Relaxed structures from a DFT study of the aqueous cleavage of the Si-Si bond of SiH-Si across the dimer of a nine-atom cage cut from Si(100) and capped with H (a cluster model of silicon) by HF; 3 further explicit waters

They can include metastable forms and fragments. Learned potentials proposed many of the starting structures.

The reactants' complex (1 F, 21 H, 3 O and 9 Si atoms, singlet), relaxed in B3LYP-D4 in a continuum of water:
34
pbc="F F F"
Si 3.364 -0.243 -1.945
Si 1.314 0.895 -2.155
Si -0.444 -0.661 -2.088
Si -0.219 -1.496 0.099
Si 1.547 -3.044 -0.05
Si 3.407 -1.61 -0.029
Si 2.875 -0.316 1.858
Si 0.662 0.311 1.363
Si 0.882 2.079 -0.173
F -3.353 -0.066 2.629
O -2.795 2.217 2.058
O -4.161 -0.561 -0.003
O -3.314 1.999 -0.552
H 3.59 -1.082 -3.155
H 4.475 0.747 -1.87
H 1.316 1.747 -3.376
H -0.321 -1.738 -3.107
H -1.743 0.035 -2.296
H -1.473 -2.07 0.659
H 1.594 -3.949 1.133
H 1.452 -3.881 -1.276
H 4.713 -2.318 0.075
H 3.76 0.866 2.042
H 2.952 -1.155 3.086
H -0.145 0.656 2.565
H -0.378 2.86 -0.313
H 1.974 3.014 0.211
H -3.589 1.051 -0.496
H -3.087 0.9 2.424
H -1.863 2.425 2.231
H -3.877 -0.563 0.934
H -3.673 -1.291 -0.414
H -2.905 2.236 1.064
H -2.535 2.006 -1.129

The products' complex (1 F, 21 H, 3 O and 9 Si atoms, singlet), relaxed in B3LYP-D4 in a continuum of water:
34
pbc="F F F"
Si -1.377 -1.133 1.021
Si 0.065 -2.157 -0.516
Si 0.874 -0.716 -2.187
Si 1.171 1.529 -1.553
Si 0.495 2.308 0.563
Si -0.292 0.672 2.055
Si 1.585 -0.154 3.198
Si 3.038 -1.129 1.635
Si 1.939 -2.954 0.653
F 2.819 1.756 -1.569
O -3.212 2.283 0.179
O -1.577 1.184 -1.721
O -3.03 -1.048 -2.641
H -2.654 -0.716 0.391
H -1.703 -2.131 2.079
H -0.626 -3.306 -1.171
H -0.014 -0.765 -3.379
H 2.207 -1.235 -2.616
H 0.707 2.447 -2.626
H 1.681 2.959 1.191
H -0.535 3.365 0.374
H -1.213 1.324 3.031
H 1.183 -1.187 4.193
H 2.259 0.954 3.931
H 4.327 -1.534 2.261
H 2.847 -3.68 -0.279
H 1.527 -3.902 1.725
H -1.663 1.76 -2.496
H -2.941 3.192 0.385
H 3.337 -0.126 0.575
H -4.134 2.36 -0.113
H -2.171 1.596 -1.045
H -2.42 -1.525 -3.223
H -2.502 -0.29 -2.304

An intermediate (1 F, 21 H, 3 O and 9 Si atoms, singlet), relaxed in B3LYP-D4 in a continuum of water:
34
pbc="F F F"
Si 0.252 1.199 -3.289
Si -1.822 1.154 -2.191
Si -1.616 2.141 -0.06
Si 0.641 2.54 0.453
Si 2.156 0.8 0.023
Si 1.773 -0.14 -2.104
Si 0.851 -2.271 -1.745
Si -1.002 -2.087 -0.3
Si -2.486 -1.069 -1.822
F 0.744 2.93 2.068
O -0.483 -1.321 2.739
O -0.686 1.074 3.69
O 1.917 -2.157 3.257
H 0.089 0.656 -4.668
H 0.757 2.596 -3.422
H -2.812 1.952 -2.973
H -2.325 3.45 0.005
H -2.201 1.256 0.983
H 1.09 3.765 -0.264
H 3.531 1.369 0.126
H 2.014 -0.23 1.085
H 3.076 -0.167 -2.832
H 0.617 -2.879 -3.095
H 1.952 -3.086 -1.141
H -1.513 -3.513 -0.421
H -3.879 -0.986 -1.278
H -2.633 -1.716 -3.166
H -0.149 1.763 3.257
H -0.558 -0.344 3.026
H 0.465 -1.647 2.93
H -0.666 -1.45 1.704
H -1.6 1.393 3.624
H 1.975 -3.126 3.229
H 2.532 -1.85 2.57
